Relaxed structures from a DFT study of an O vacancy near the interface of amorphous Al2O3 on bixbyite In2O3(001)

They can include metastable forms and reference structures, such as a clean host or a free molecule. Learned potentials proposed many of the starting structures, and made any amorphous part.

A periodic cell (Al44In48O137, charge +2), relaxed in HSE06:
229
Lattice="10.1571 0 0 0 10.1571 0 0 0 26.5713" pbc="T T T"
O 9.636 3.213 0.013
O 8.861 6.357 0.003
O 6.468 3.984 0.178
O 2.002 4.472 0.321
O 3.897 9.482 0.35
In 2.706 7.793 0.968
In 7.895 2.681 1.125
In 0.114 4.931 1.122
In 0.231 9.849 1.081
In 7.637 7.759 1.159
In 5.31 0.571 1.25
In 2.735 2.753 1.265
In 5.388 5.422 1.3
O 9.326 1.242 2.111
O 6.327 9.093 2.135
O 1.209 6.433 2.151
O 4.206 4.038 2.253
O 4.021 6.792 2.339
O 1.723 9.175 2.421
O 8.743 4.13 2.493
O 6.811 6.355 2.543
O 9.086 8.674 2.482
O 3.676 1.326 2.561
O 6.504 1.732 2.636
O 1.379 3.62 2.7
In 7.825 0.127 3.329
In 2.653 5.247 3.318
In 0.476 7.76 3.65
In 9.97 2.681 3.692
In 5.51 7.78 3.666
In 4.917 2.677 3.771
In 2.648 0.165 4.001
In 7.785 5.232 4.065
O 6.423 3.702 4.831
O 9.089 6.823 4.817
O 3.989 8.737 4.771
O 8.728 1.286 4.874
O 1.329 1.706 4.851
O 3.64 4.148 4.916
O 1.712 6.363 4.89
O 6.769 9.209 4.861
O 6.294 6.456 5.238
O 1.226 9.123 5.211
O 4.069 1.353 5.288
O 9.185 4.046 5.269
In 0.122 0.505 6.217
In 2.653 2.725 6.219
In 7.749 2.714 6.215
In 5.183 4.931 6.224
In 0.125 5.609 6.218
In 2.636 7.797 6.209
In 7.718 7.796 6.201
In 5.193 9.978 6.198
O 6.301 1.383 7.165
O 1.228 4.072 7.212
O 4.055 6.465 7.21
O 9.141 9.14 7.179
O 1.663 1.311 7.601
O 9.07 1.745 7.642
O 6.752 4.144 7.553
O 8.684 6.386 7.569
O 6.358 8.77 7.628
O 3.585 9.233 7.562
O 3.975 3.702 7.67
O 1.286 6.851 7.659
In 7.703 0.191 8.363
In 2.631 5.275 8.405
In 0.442 2.729 8.743
In 5.523 2.731 8.725
In 4.786 7.84 8.742
In 9.882 7.807 8.749
In 2.607 0.198 9.11
In 7.694 5.277 9.075
O 6.313 6.852 9.849
O 6.731 1.312 9.91
O 3.953 1.789 9.906
O 9.057 3.694 9.866
O 1.228 8.794 9.936
O 8.641 9.245 9.921
O 1.652 4.173 9.976
O 3.54 6.426 9.972
O 6.292 4.101 10.294
O 3.985 9.199 10.35
O 1.183 1.401 10.39
O 9.088 6.473 10.353
In 7.709 2.725 11.226
In 5.118 5.614 11.231
In 7.599 7.848 11.226
In 5.141 0.617 11.27
In 2.637 2.763 11.299
In 0.079 4.921 11.252
In 2.572 7.853 11.297
In 0.004 10.034 11.284
O 4.046 4.11 12.24
O 6.174 9.204 12.21
O 9.066 1.364 12.4
O 1.127 6.444 12.371
O 6.34 1.909 12.602
O 8.73 4.111 12.615
O 6.612 6.394 12.625
O 8.917 8.806 12.608
O 1.301 3.688 12.742
O 3.87 6.912 12.704
O 3.593 1.408 12.79
O 1.54 9.192 12.768
In 7.5 0.188 13.501
In 2.616 5.322 13.456
In 0.142 7.755 13.689
In 9.994 2.675 13.791
In 5.354 7.858 13.784
In 4.829 2.823 13.905
In 7.655 5.185 13.981
In 2.624 0.174 14.144
O 8.839 6.673 14.84
O 6.906 8.826 14.809
O 3.65 4.33 14.92
O 4.138 9.174 14.926
O 1.055 1.325 14.979
O 5.947 1.305 15.106
O 6.485 3.761 15.06
O 8.589 0.934 15.283
O 8.956 3.535 15.43
O 1.952 6.359 15.384
O 6.172 6.343 15.511
O 0.355 8.76 15.583
Al 7.402 2.248 15.714
Al 7.522 7.526 15.726
Al 4.881 0.228 16.023
Al 10.091 0.293 15.958
O 3.406 1.263 16.135
O 1.382 3.768 16.308
Al 6.051 4.838 16.45
Al 2.8 4.965 16.388
Al 1.002 7.348 16.5
Al 1.92 2.045 16.704
Al 9.872 4.366 16.713
O 4.605 4.256 17.252
O 10.09 6.074 17.29
O 7.088 2.182 17.44
O 7.594 4.907 17.436
O 7.569 7.827 17.428
O 0.663 0.915 17.461
O 5.654 9.877 17.517
O 2.579 5.799 17.968
O 1.377 8.082 18.035
O 9.617 3.576 18.295
O 2.382 2.748 18.383
Al 8.06 6.413 18.384
Al 4.088 3.231 18.587
Al 7.848 3.326 18.586
Al 6.075 8.327 18.562
Al 6.475 0.902 18.656
O 4.263 7.892 18.761
Al 0.884 6.4 18.944
Al 2.662 8.586 19.115
Al 0.749 0.543 19.264
O 4.915 1.787 19.311
Al 0.959 3.424 19.295
O 6.542 6.675 19.33
Al 3.68 6.228 19.381
O 2.515 0.1 19.613
O 6.693 4.035 19.709
O 9.282 6.639 19.652
O 6.822 9.565 19.653
O 9.725 9.562 19.701
O 7.709 1.793 19.785
O 3.973 4.476 19.827
O 1.153 4.959 20.053
O 0.4 2.042 20.224
O 2.194 7.138 20.185
Al 4.008 0.904 20.716
Al 6.137 5.492 20.673
Al 8.325 9.682 20.688
Al 6.523 2.662 20.923
O 4.601 6.493 21.039
Al 8.739 6.712 21.366
Al 3.859 3.959 21.517
Al 9.307 2.234 21.558
O 3.16 2.302 21.561
O 5.618 1.263 21.68
Al 1.698 6.053 21.656
O 7.45 5.656 21.833
O 7.954 8.284 21.806
O 3.801 9.493 21.761
O 5.54 4.019 21.873
O 9.072 0.536 22.05
O 7.821 2.979 22.067
O 0.01 6.126 22.2
Al 4.111 7.733 22.205
O 2.513 4.591 22.403
O 0.164 3.356 22.507
Al 1.812 2.785 22.789
O 2.523 7.257 22.804
O 1.477 0.942 22.949
Al 2.973 0.031 23.169
Al 7.047 4.215 23.156
Al 10.142 0.065 23.4
Al 5.788 1.181 23.448
Al 7.014 8.267 23.37
Al 10.061 4.889 23.507
O 5.301 7.706 23.516
O 0.184 8.568 23.952
O 6.938 10.004 23.979
O 4.149 0.956 24.086
O 6.241 2.708 24.169
O 8.521 4.643 24.249
O 6.22 5.374 24.223
O 8.031 7.38 24.467
Al 1.845 7.678 24.513
O 1.662 3.206 24.555
O 0.992 5.854 24.592
O 2.611 9.313 24.599
O 9.513 1.062 24.781
Al 4.907 6.337 24.916
O 4.148 4.555 25.22
Al 2.396 4.889 25.261
Al 7.574 5.814 25.3
Al 7.953 0.355 25.385
Al 9.525 7.803 25.424
O 3.211 6.79 25.48
Al 0.506 2.26 25.567
Al 5.312 3.248 25.576
Al 3.276 0.463 25.729
O 6.084 6.708 26.324
O 0.953 8.101 26.322
O 8.665 9.163 26.324
O 4.248 1.998 26.428
O 1.634 1.171 26.492
O 6.972 1.162 26.532

A periodic cell (Al44In48O137), relaxed in HSE06:
229
Lattice="10.1571 0 0 0 10.1571 0 0 0 26.5713" pbc="T T T"
O 9.566 3.221 0.002
O 6.435 3.983 0.167
O 1.939 4.479 0.262
O 3.856 9.476 0.359
In 2.661 7.779 0.967
In 7.855 2.678 1.129
In 0.079 4.936 1.105
In 0.195 9.833 1.081
In 7.603 7.748 1.154
In 5.277 0.565 1.255
In 2.702 2.782 1.25
In 5.352 5.427 1.282
O 9.299 1.236 2.1
O 1.185 6.43 2.144
O 6.303 9.087 2.13
O 4.179 4.04 2.242
O 3.996 6.79 2.327
O 1.7 9.173 2.416
O 8.721 4.128 2.489
O 6.786 6.342 2.53
O 9.064 8.661 2.475
O 3.65 1.338 2.552
O 6.482 1.725 2.629
O 1.352 3.634 2.681
In 7.813 0.123 3.336
In 2.639 5.245 3.328
In 9.961 2.677 3.697
In 0.47 7.76 3.66
In 5.508 7.769 3.678
In 4.902 2.681 3.776
In 2.648 0.161 4.005
In 7.78 5.229 4.074
O 1.336 1.709 4.836
O 6.427 3.688 4.829
O 9.092 6.814 4.807
O 3.99 8.731 4.756
O 8.73 1.282 4.867
O 3.645 4.142 4.912
O 1.715 6.366 4.881
O 6.773 9.195 4.853
O 6.306 6.445 5.234
O 1.238 9.119 5.207
O 4.081 1.341 5.279
O 9.192 4.042 5.264
In 0.141 0.507 6.232
In 2.67 2.716 6.239
In 7.76 2.709 6.241
In 0.141 5.598 6.236
In 2.658 7.787 6.225
In 7.74 7.791 6.219
In 5.213 9.977 6.217
In 5.202 4.913 6.25
O 6.324 1.376 7.177
O 1.256 4.065 7.209
O 4.081 6.454 7.202
O 9.164 9.135 7.169
O 3.626 9.219 7.542
O 1.7 1.297 7.579
O 9.104 1.742 7.638
O 6.78 4.143 7.56
O 8.714 6.377 7.555
O 1.317 6.831 7.646
O 6.39 8.765 7.621
O 4.009 3.683 7.675
In 7.734 0.188 8.406
In 2.666 5.262 8.449
In 0.477 2.727 8.771
In 5.555 2.729 8.786
In 4.844 7.814 8.762
In 9.933 7.803 8.768
In 2.666 0.188 9.108
In 7.747 5.274 9.101
O 6.772 1.32 9.93
O 3.999 1.757 9.93
O 9.094 3.699 9.863
O 6.394 6.852 9.852
O 1.314 8.781 9.885
O 8.706 9.228 9.914
O 1.682 4.156 9.985
O 3.618 6.414 9.966
O 1.248 1.387 10.333
O 6.345 4.104 10.305
O 9.168 6.462 10.331
O 4.07 9.18 10.315
In 5.182 0.565 11.324
In 2.65 2.707 11.346
In 7.761 2.756 11.285
In 0.106 4.905 11.317
In 5.233 5.645 11.303
In 7.704 7.829 11.283
In 2.67 7.85 11.31
In 0.099 10.031 11.282
O 4.097 4.076 12.152
O 6.288 9.186 12.222
O 9.157 1.407 12.284
O 1.214 6.461 12.343
O 6.382 1.861 12.625
O 6.786 6.413 12.642
O 9.077 8.806 12.618
O 8.716 4.176 12.654
O 4.011 6.905 12.699
O 1.659 9.226 12.656
O 3.602 1.339 12.835
O 1.319 3.663 12.752
In 7.678 0.194 13.421
In 2.697 5.293 13.376
In 4.897 2.783 13.834
In 0.366 7.795 13.774
In 9.93 2.761 13.923
In 5.531 7.781 13.952
In 7.884 5.401 14.207
In 2.58 0.079 14.267
O 3.804 4.271 14.789
O 8.949 7.062 14.929
O 6.95 9.045 14.89
O 8.577 1.414 14.996
O 4.169 9.068 14.982
O 1.017 1.347 15.067
O 6.691 3.688 15.091
O 5.717 1.347 15.252
O 9.396 4.284 15.333
O 2.048 6.195 15.271
O 6.071 6.245 15.34
O 1.218 8.807 15.456
Al 7.184 2.11 15.753
Al 8.188 8.374 15.92
Al 10.147 0.062 16.042
Al 4.782 0.14 16.091
O 3.309 1.107 16.285
Al 6.028 4.821 16.29
Al 3.053 4.906 16.266
O 1.628 3.814 16.446
Al 1.692 7.356 16.601
Al 1.887 2.026 16.718
Al 0.136 4.798 16.723
O 4.644 4.086 17.109
O 7.503 4.94 17.404
O 0.218 6.505 17.387
O 7.373 7.818 17.42
O 0.606 1.002 17.517
O 7.318 2.068 17.536
O 2.902 6.136 17.596
O 5.574 9.872 17.602
O 1.577 8.557 17.972
Al 8.041 3.496 18.342
O 9.802 3.918 18.297
Al 7.789 6.419 18.35
O 2.485 2.728 18.476
Al 4.194 3.179 18.535
Al 5.933 8.279 18.576
Al 6.552 0.799 18.708
Al 0.281 7.668 18.944
O 4.201 7.928 19.056
Al 0.766 0.602 19.235
Al 1.116 3.519 19.333
Al 3.334 6.155 19.342
O 6.324 6.562 19.324
Al 2.709 8.744 19.296
O 5.058 1.815 19.39
O 4.356 4.573 19.623
O 9.016 6.768 19.608
O 6.827 9.399 19.629
O 9.831 9.364 19.643
O 2.506 0.261 19.749
O 6.992 3.817 19.693
O 7.777 1.386 20.056
O 0.316 2.109 20.122
O 1.775 7.357 20.097
O 1.916 4.876 20.169
Al 6.072 5.194 20.452
Al 8.288 9.745 20.651
Al 3.936 1.025 20.768
Al 6.494 2.504 20.898
O 3.962 6.296 21.158
Al 3.694 4.26 21.383
Al 8.589 6.7 21.358
Al 9.231 2.203 21.489
O 3.099 2.486 21.487
Al 1.714 6.14 21.622
O 5.519 1.209 21.74
O 5.451 3.961 21.737
O 7.295 5.614 21.722
O 7.911 8.309 21.812
O 3.724 9.485 21.773
O 9.194 0.482 22.003
O 10.104 6.065 22.038
O 7.74 2.89 22.106
Al 3.964 7.728 22.218
O 0.13 3.347 22.417
O 2.466 4.659 22.648
Al 1.804 2.849 22.777
O 2.344 7.399 22.82
O 1.499 0.976 22.958
Al 6.945 4.209 23.071
Al 2.933 10.153 23.206
Al 6.944 8.284 23.344
Al 0.009 0.08 23.412
Al 10.019 4.886 23.414
O 5.229 7.687 23.449
Al 5.73 1.181 23.482
O 0.106 8.581 23.976
O 6.893 10.007 23.982
O 4.109 0.913 24.127
O 8.457 4.665 24.145
O 6.154 2.724 24.164
O 6.142 5.359 24.177
O 7.952 7.375 24.438
Al 1.745 7.7 24.535
O 1.564 3.205 24.554
O 0.863 5.885 24.573
O 2.507 9.339 24.655
O 9.479 1.057 24.782
Al 4.836 6.306 24.9
Al 2.315 4.884 25.168
Al 7.513 5.795 25.242
O 4.092 4.56 25.271
Al 7.921 0.341 25.381
O 3.138 6.791 25.421
Al 9.454 7.771 25.408
Al 0.448 2.265 25.576
Al 5.259 3.257 25.581
Al 3.22 0.47 25.756
O 6.018 6.698 26.288
O 0.886 8.08 26.336
O 8.611 9.142 26.318
O 4.207 1.999 26.436
O 1.585 1.185 26.511
O 6.937 1.156 26.523
O 8.79 6.339 26.544

A periodic cell (Al44In48O137, charge +1, net moment 1 μB), relaxed in HSE06:
229
Lattice="10.1571 0 0 0 10.1571 0 0 0 26.5713" pbc="T T T"
O 9.531 3.245 0.025
O 6.428 4.003 0.155
O 1.922 4.468 0.251
O 3.844 9.503 0.35
In 2.664 7.812 0.985
In 7.834 2.688 1.139
In 0.073 4.941 1.131
In 7.604 7.759 1.146
In 0.181 9.837 1.073
In 2.702 2.789 1.246
In 5.274 0.573 1.252
In 5.36 5.444 1.292
O 9.3 1.241 2.087
O 1.192 6.445 2.136
O 6.301 9.097 2.124
O 4.177 4.053 2.23
O 3.999 6.807 2.325
O 1.694 9.198 2.41
O 3.648 1.35 2.543
O 8.713 4.131 2.498
O 6.793 6.356 2.528
O 9.062 8.667 2.467
O 6.48 1.734 2.627
O 1.35 3.647 2.674
In 7.812 0.127 3.328
In 2.643 5.257 3.323
In 9.963 2.681 3.689
In 0.467 7.771 3.654
In 5.51 7.781 3.673
In 4.902 2.692 3.765
In 2.65 0.172 3.998
In 7.782 5.236 4.072
O 1.338 1.715 4.832
O 6.428 3.693 4.824
O 9.095 6.821 4.804
O 3.992 8.744 4.754
O 8.734 1.28 4.859
O 3.646 4.152 4.901
O 1.716 6.374 4.877
O 6.776 9.204 4.854
O 6.308 6.454 5.228
O 1.238 9.124 5.201
O 4.087 1.351 5.273
O 9.195 4.044 5.261
In 0.142 0.507 6.216
In 2.675 2.721 6.22
In 7.766 2.707 6.219
In 5.206 4.921 6.228
In 0.146 5.601 6.219
In 2.66 7.798 6.21
In 7.74 7.793 6.206
In 5.215 9.983 6.207
O 6.331 1.374 7.182
O 1.261 4.068 7.199
O 4.091 6.464 7.194
O 9.17 9.135 7.178
O 6.785 4.141 7.549
O 1.703 1.298 7.583
O 9.102 1.738 7.631
O 8.722 6.381 7.553
O 1.326 6.842 7.647
O 6.399 8.765 7.627
O 3.631 9.223 7.55
O 4.015 3.688 7.661
In 7.747 0.177 8.388
In 2.678 5.27 8.405
In 0.489 2.714 8.737
In 5.568 2.728 8.742
In 4.848 7.819 8.745
In 9.935 7.81 8.745
In 2.666 0.189 9.098
In 7.757 5.26 9.069
O 6.792 1.301 9.939
O 4.022 1.76 9.912
O 9.118 3.684 9.853
O 6.396 6.841 9.86
O 1.299 8.791 9.913
O 8.707 9.239 9.949
O 1.716 4.155 9.961
O 3.617 6.406 9.963
O 6.372 4.076 10.303
O 9.166 6.462 10.325
O 4.064 9.183 10.336
O 1.248 1.391 10.374
In 7.793 2.709 11.241
In 0.16 4.927 11.227
In 5.229 5.614 11.241
In 5.212 0.577 11.281
In 2.699 2.735 11.286
In 2.64 7.845 11.275
In 7.713 7.801 11.259
In 0.098 10.018 11.303
O 4.139 4.075 12.186
O 6.271 9.171 12.223
O 1.197 6.463 12.346
O 9.182 1.372 12.436
O 8.803 4.117 12.584
O 6.455 1.845 12.662
O 1.407 3.702 12.726
O 6.74 6.371 12.68
O 3.977 6.911 12.666
O 9.045 8.769 12.658
O 1.638 9.198 12.748
O 3.672 1.385 12.821
In 7.664 0.127 13.45
In 2.709 5.321 13.365
In 4.948 2.823 13.83
In 10.059 2.787 13.822
In 0.318 7.742 13.805
In 5.432 7.857 13.781
In 7.908 5.22 14.065
In 2.645 0.165 14.172
O 3.921 4.46 14.811
O 8.889 6.851 14.918
O 6.918 8.913 14.882
O 1.132 1.461 14.995
O 4.121 9.088 14.984
O 6.732 3.651 15.118
O 5.815 1.288 15.226
O 1.977 6.347 15.247
O 8.66 1.037 15.296
O 9.367 4.082 15.353
O 6.237 6.331 15.49
O 0.692 8.873 15.582
Al 7.27 2.037 15.8
Al 7.526 7.577 15.768
Al 0.057 0.353 15.914
Al 4.804 0.146 16.096
O 3.364 1.173 16.261
Al 6.087 4.797 16.337
Al 3.059 4.997 16.271
O 1.652 3.879 16.392
Al 1.534 7.374 16.642
Al 1.971 2.113 16.746
Al 0.087 4.747 16.73
O 4.672 4.112 17.123
O 7.557 4.937 17.442
O 0.142 6.465 17.421
O 0.628 1.045 17.457
O 7.444 7.799 17.495
O 7.319 2.068 17.566
O 2.854 6.163 17.607
O 5.596 9.848 17.599
O 1.542 8.558 17.994
O 9.812 3.883 18.307
O 2.491 2.767 18.448
Al 8.049 3.471 18.406
Al 4.213 3.197 18.546
Al 7.832 6.391 18.46
Al 5.934 8.266 18.634
Al 6.535 0.799 18.738
Al 0.274 7.657 19.02
O 4.198 7.923 19.05
Al 0.766 0.58 19.189
Al 2.711 8.738 19.307
O 5.045 1.808 19.373
Al 1.119 3.513 19.372
Al 3.307 6.143 19.362
O 6.33 6.566 19.356
O 4.343 4.576 19.632
O 9.802 9.364 19.601
O 2.505 0.267 19.704
O 6.972 3.841 19.715
O 9.042 6.747 19.705
O 6.818 9.409 19.66
O 7.777 1.409 20.052
O 0.314 2.067 20.071
O 1.777 7.369 20.123
O 1.906 4.904 20.155
Al 6.044 5.223 20.513
Al 8.289 9.729 20.676
Al 3.929 1.025 20.764
Al 6.484 2.525 20.926
O 4.022 6.3 21.156
Al 9.214 2.188 21.446
O 3.076 2.492 21.447
Al 3.702 4.255 21.397
Al 8.61 6.675 21.469
O 5.51 1.212 21.732
Al 1.694 6.132 21.662
O 5.441 3.949 21.75
O 7.291 5.603 21.761
O 7.917 8.302 21.83
O 3.701 9.493 21.754
O 9.211 0.474 21.986
O 7.74 2.869 22.119
O 10.12 6.034 22.115
Al 3.972 7.73 22.227
O 0.125 3.36 22.277
O 2.459 4.659 22.625
Al 1.766 2.864 22.732
O 2.359 7.391 22.821
O 1.497 1.018 22.986
Al 6.985 4.189 23.112
Al 2.93 0.021 23.198
Al 0.001 0.108 23.426
Al 6.95 8.28 23.368
Al 5.732 1.187 23.482
Al 10.104 4.798 23.504
O 5.238 7.683 23.453
O 0.117 8.61 23.97
O 6.887 10.007 23.98
O 4.099 0.955 24.103
O 6.166 2.724 24.167
O 8.493 4.634 24.167
O 6.163 5.341 24.198
O 7.976 7.349 24.422
O 1.321 3.383 24.464
Al 1.752 7.731 24.538
O 0.854 5.978 24.615
O 2.534 9.35 24.638
O 9.451 1.087 24.773
Al 4.852 6.304 24.9
O 4.064 4.558 25.215
Al 2.311 4.987 25.208
Al 7.537 5.777 25.261
Al 7.913 0.343 25.387
O 3.148 6.798 25.424
Al 9.478 7.752 25.398
Al 0.396 2.316 25.572
Al 5.252 3.278 25.569
Al 3.219 0.5 25.746
O 6.023 6.707 26.284
O 0.899 8.125 26.338
O 8.61 9.134 26.295
O 1.593 1.254 26.436
O 4.211 2.018 26.423
O 6.931 1.158 26.526
O 8.8 6.343 26.552
